Relaxed structures from a DFT study of IrCl(CO)2 adsorbed on Al/Ir-terminated IrAl(110)

They can include metastable forms and reference structures, such as a clean host or a free molecule. Learned potentials proposed many of the starting structures, and made any amorphous part.

A slab (Al32C2ClIr33O2), relaxed in rev-vdW-DF2 with the first 32 atoms held:
70
Lattice="10.4141 0 0 -3.4714 9.8185 0 0 0 25" pbc="T T F"
Ir 0.868 1.227 6
Al 3.471 1.227 6
Ir 6.075 1.227 6
Al 8.678 1.227 6
Al 0 3.682 6
Ir 2.603 3.682 6
Al 5.207 3.682 6
Ir 7.81 3.682 6
Ir -0.868 6.136 6
Al 1.736 6.136 6
Ir 4.339 6.136 6
Al 6.943 6.136 6
Al -1.736 8.591 6
Ir 0.868 8.591 6
Al 3.471 8.591 6
Ir 6.075 8.591 6
Al 0 0 8.126
Ir 2.603 0 8.126
Al 5.207 0 8.126
Ir 7.81 0 8.126
Ir -0.868 2.455 8.126
Al 1.736 2.455 8.126
Ir 4.339 2.455 8.126
Al 6.943 2.455 8.126
Al -1.736 4.909 8.126
Ir 0.868 4.909 8.126
Al 3.471 4.909 8.126
Ir 6.075 4.909 8.126
Ir -2.603 7.364 8.126
Al 0 7.364 8.126
Ir 2.603 7.364 8.126
Al 5.207 7.364 8.126
Ir 0.877 1.224 10.195
Ir 6.084 1.222 10.194
Al 3.482 1.252 10.248
Ir 2.546 3.725 10.243
Al 5.189 3.666 10.248
Ir 7.806 3.663 10.192
Ir -0.86 6.125 10.24
Ir 4.345 6.134 10.195
Ir 0.88 8.599 10.192
Ir 6.136 8.55 10.232
Al 8.681 1.199 10.251
Al -0.022 3.663 10.285
Al 6.957 6.118 10.3
Al 1.742 6.161 10.296
Al -1.708 8.593 10.297
Al 3.496 8.599 10.255
Ir 2.656 0.084 12.264
Ir 9.538 2.364 12.263
Ir 4.34 2.452 12.27
Ir 6.027 4.84 12.258
Ir 2.671 7.412 12.27
Ir 4.381 9.792 12.272
Al 8.57 4.711 12.43
Ir 0.898 4.926 12.445
Ir -2.509 7.322 12.391
Al 0.115 7.521 12.423
Al 1.74 2.467 12.52
Al 3.487 4.9 12.504
Al 5.232 7.333 12.464
Al -3.425 9.804 12.47
Al 5.263 0.041 12.574
Al 6.917 2.381 12.566
Ir -0.921 5.916 14.321
C 1.052 5.247 14.407
Cl 7.724 7.412 14.862
O 1.801 5.21 15.323
C -1.198 4.716 15.738
O 8.997 3.938 16.559

A slab (Al32C2ClIr33O2), relaxed in rev-vdW-DF2 with the first 32 atoms held:
70
Lattice="10.4141 0 0 -3.4714 9.8185 0 0 0 25" pbc="T T F"
Ir 0.868 1.227 6
Al 3.471 1.227 6
Ir 6.075 1.227 6
Al 8.678 1.227 6
Al 0 3.682 6
Ir 2.603 3.682 6
Al 5.207 3.682 6
Ir 7.81 3.682 6
Ir -0.868 6.136 6
Al 1.736 6.136 6
Ir 4.339 6.136 6
Al 6.943 6.136 6
Al -1.736 8.591 6
Ir 0.868 8.591 6
Al 3.471 8.591 6
Ir 6.075 8.591 6
Al 0 0 8.126
Ir 2.603 0 8.126
Al 5.207 0 8.126
Ir 7.81 0 8.126
Ir -0.868 2.455 8.126
Al 1.736 2.455 8.126
Ir 4.339 2.455 8.126
Al 6.943 2.455 8.126
Al -1.736 4.909 8.126
Ir 0.868 4.909 8.126
Al 3.471 4.909 8.126
Ir 6.075 4.909 8.126
Ir -2.603 7.364 8.126
Al 0 7.364 8.126
Ir 2.603 7.364 8.126
Al 5.207 7.364 8.126
Ir 0.928 1.186 10.232
Ir 6.087 1.234 10.193
Ir 2.612 3.679 10.195
Al 5.216 3.705 10.248
Ir 7.819 3.676 10.194
Ir -0.873 6.118 10.192
Al 6.924 6.12 10.248
Ir 4.282 6.179 10.243
Ir 0.875 8.579 10.24
Ir 6.08 8.588 10.195
Al 3.498 1.229 10.297
Al 8.702 1.234 10.255
Al 0.002 3.653 10.251
Al 1.714 6.118 10.285
Al -1.723 8.572 10.299
Al 3.477 8.615 10.296
Ir 7.877 0.046 12.271
Ir -0.828 2.428 12.272
Ir 4.39 2.537 12.264
Ir 0.858 4.818 12.262
Ir 6.075 4.906 12.27
Ir 7.762 7.294 12.257
Al 5.32 0.155 12.425
Al -0.109 7.167 12.427
Ir 2.631 7.379 12.445
Ir -0.776 9.777 12.39
Al 1.78 2.439 12.469
Al 3.475 4.92 12.519
Al 5.221 7.354 12.505
Al -3.448 9.788 12.464
Al 6.996 2.494 12.574
Al 8.652 4.835 12.566
Ir 0.811 8.367 14.322
C 2.778 7.687 14.412
Cl 2.518 0.051 14.861
O 3.523 7.636 15.329
C 0.514 7.161 15.729
O 0.278 6.377 16.541

A slab (Al32C2ClIr33O2), relaxed in rev-vdW-DF2 with the first 32 atoms held:
70
Lattice="10.4141 0 0 -3.4714 9.8185 0 0 0 25" pbc="T T F"
Ir 0.868 1.227 6
Al 3.471 1.227 6
Ir 6.075 1.227 6
Al 8.678 1.227 6
Al 0 3.682 6
Ir 2.603 3.682 6
Al 5.207 3.682 6
Ir 7.81 3.682 6
Ir -0.868 6.136 6
Al 1.736 6.136 6
Ir 4.339 6.136 6
Al 6.943 6.136 6
Al -1.736 8.591 6
Ir 0.868 8.591 6
Al 3.471 8.591 6
Ir 6.075 8.591 6
Al 0 0 8.126
Ir 2.603 0 8.126
Al 5.207 0 8.126
Ir 7.81 0 8.126
Ir -0.868 2.455 8.126
Al 1.736 2.455 8.126
Ir 4.339 2.455 8.126
Al 6.943 2.455 8.126
Al -1.736 4.909 8.126
Ir 0.868 4.909 8.126
Al 3.471 4.909 8.126
Ir 6.075 4.909 8.126
Ir -2.603 7.364 8.126
Al 0 7.364 8.126
Ir 2.603 7.364 8.126
Al 5.207 7.364 8.126
Ir 0.863 1.231 10.188
Al 3.46 1.231 10.249
Ir 6.084 1.22 10.192
Ir 2.594 3.689 10.217
Ir 7.811 3.678 10.189
Ir -0.878 6.13 10.186
Al 6.94 6.147 10.241
Ir 4.294 6.164 10.239
Ir 0.904 8.575 10.235
Ir 6.064 8.594 10.199
Al 8.682 1.23 10.259
Al 0 3.67 10.273
Al 5.214 3.684 10.271
Al 1.716 6.125 10.274
Al -1.738 8.601 10.28
Al 3.475 8.596 10.322
Ir 4.329 2.41 12.248
Ir 7.834 0.05 12.292
Ir 2.597 0.068 12.274
Ir -0.863 2.444 12.269
Ir 0.822 4.967 12.299
Ir 6.136 4.951 12.252
Ir 7.769 7.367 12.272
Al 3.597 4.841 12.422
Al 0.031 0.021 12.54
Al 5.224 0.021 12.496
Al 6.934 2.491 12.512
Al -1.718 4.914 12.533
Ir 2.503 7.346 12.477
Al -0.119 7.41 12.453
Al 5.192 7.407 12.482
Al 1.709 2.529 12.859
C 2.07 7.386 14.447
Ir 2.388 5.385 14.468
Cl 1.943 3.111 15.162
O 1.739 8.133 15.308
C 3.7 5.622 15.801
O 4.576 5.75 16.541

A slab (Al32C2ClIr33O2), relaxed in rev-vdW-DF2 with the first 32 atoms held:
70
Lattice="10.4141 0 0 -3.4714 9.8185 0 0 0 25" pbc="T T F"
Ir 0.868 1.227 6
Al 3.471 1.227 6
Ir 6.075 1.227 6
Al 8.678 1.227 6
Al 0 3.682 6
Ir 2.603 3.682 6
Al 5.207 3.682 6
Ir 7.81 3.682 6
Ir -0.868 6.136 6
Al 1.736 6.136 6
Ir 4.339 6.136 6
Al 6.943 6.136 6
Al -1.736 8.591 6
Ir 0.868 8.591 6
Al 3.471 8.591 6
Ir 6.075 8.591 6
Al 0 0 8.126
Ir 2.603 0 8.126
Al 5.207 0 8.126
Ir 7.81 0 8.126
Ir -0.868 2.455 8.126
Al 1.736 2.455 8.126
Ir 4.339 2.455 8.126
Al 6.943 2.455 8.126
Al -1.736 4.909 8.126
Ir 0.868 4.909 8.126
Al 3.471 4.909 8.126
Ir 6.075 4.909 8.126
Ir -2.603 7.364 8.126
Al 0 7.364 8.126
Ir 2.603 7.364 8.126
Al 5.207 7.364 8.126
Ir 0.866 1.215 10.186
Ir 6.08 1.223 10.188
Ir 2.576 3.71 10.235
Al 5.214 3.672 10.249
Ir 7.82 3.675 10.217
Ir -0.827 6.103 10.239
Ir 4.33 6.142 10.192
Al -1.725 8.591 10.24
Ir 0.875 8.582 10.199
Ir 6.072 8.591 10.188
Al 3.482 1.228 10.28
Al 8.668 1.224 10.273
Al -0.004 3.66 10.273
Al 1.74 6.142 10.321
Al 6.943 6.144 10.271
Al 3.473 8.595 10.259
Ir 6.036 4.884 12.248
Ir 7.799 0.001 12.269
Ir -0.796 2.432 12.299
Ir 4.406 2.471 12.274
Ir -2.584 7.435 12.252
Ir 2.644 7.403 12.292
Ir -0.85 9.78 12.272
Al 8.573 5.004 12.423
Al -0.001 0.018 12.532
Al 5.217 0.036 12.54
Al 1.82 2.359 12.454
Ir 0.885 4.81 12.475
Al 3.486 4.932 12.496
Al 0.046 7.365 12.48
Al 5.245 7.368 12.512
Al 7.022 2.454 12.859
C 1.065 4.431 14.449
Ir -0.924 4.047 14.468
Cl 7.497 2.864 15.161
O 1.88 4.385 15.311
C -1.142 5.359 15.804
O -1.32 6.223 16.547

A slab (Al32C2ClIr33O2), relaxed in rev-vdW-DF2 with the first 32 atoms held:
70
Lattice="10.4141 0 0 -3.4714 9.8185 0 0 0 25" pbc="T T F"
Ir 0.868 1.227 6
Al 3.471 1.227 6
Ir 6.075 1.227 6
Al 8.678 1.227 6
Al 0 3.682 6
Ir 2.603 3.682 6
Al 5.207 3.682 6
Ir 7.81 3.682 6
Ir -0.868 6.136 6
Al 1.736 6.136 6
Ir 4.339 6.136 6
Al 6.943 6.136 6
Al -1.736 8.591 6
Ir 0.868 8.591 6
Al 3.471 8.591 6
Ir 6.075 8.591 6
Al 0 0 8.126
Ir 2.603 0 8.126
Al 5.207 0 8.126
Ir 7.81 0 8.126
Ir -0.868 2.455 8.126
Al 1.736 2.455 8.126
Ir 4.339 2.455 8.126
Al 6.943 2.455 8.126
Al -1.736 4.909 8.126
Ir 0.868 4.909 8.126
Al 3.471 4.909 8.126
Ir 6.075 4.909 8.126
Ir -2.603 7.364 8.126
Al 0 7.364 8.126
Ir 2.603 7.364 8.126
Al 5.207 7.364 8.126
Ir 0.922 1.189 10.228
Ir 6.079 1.233 10.202
Al 8.701 1.238 10.25
Al -0.004 3.656 10.25
Ir 2.604 3.681 10.195
Ir 7.81 3.682 10.191
Ir -0.871 6.131 10.203
Al 6.92 6.124 10.249
Ir 4.285 6.174 10.228
Ir 0.868 8.591 10.233
Ir 6.075 8.591 10.195
Al 3.494 1.235 10.291
Al 5.21 3.707 10.25
Al 1.713 6.128 10.291
Al -1.736 8.566 10.291
Al 3.471 8.615 10.291
Ir 7.875 0.055 12.259
Ir -0.855 2.444 12.267
Ir 4.37 2.533 12.26
Ir 0.837 4.828 12.26
Ir 6.062 4.919 12.267
Ir 7.745 7.307 12.259
Ir 2.603 7.361 12.381
Ir -0.87 9.816 12.381
Al 5.316 0.155 12.493
Al 1.747 2.437 12.511
Al 3.46 4.924 12.511
Al -0.111 7.206 12.498
Al 5.188 7.37 12.511
Al -3.454 9.812 12.51
Al 6.98 2.507 12.56
Al 8.641 4.856 12.561
Ir 0.871 8.595 14.259
C 2.503 7.414 14.497
C -0.789 9.736 14.498
O 1.976 0.386 15.313
O 3.182 6.907 15.312
Cl 0.907 8.645 16.571
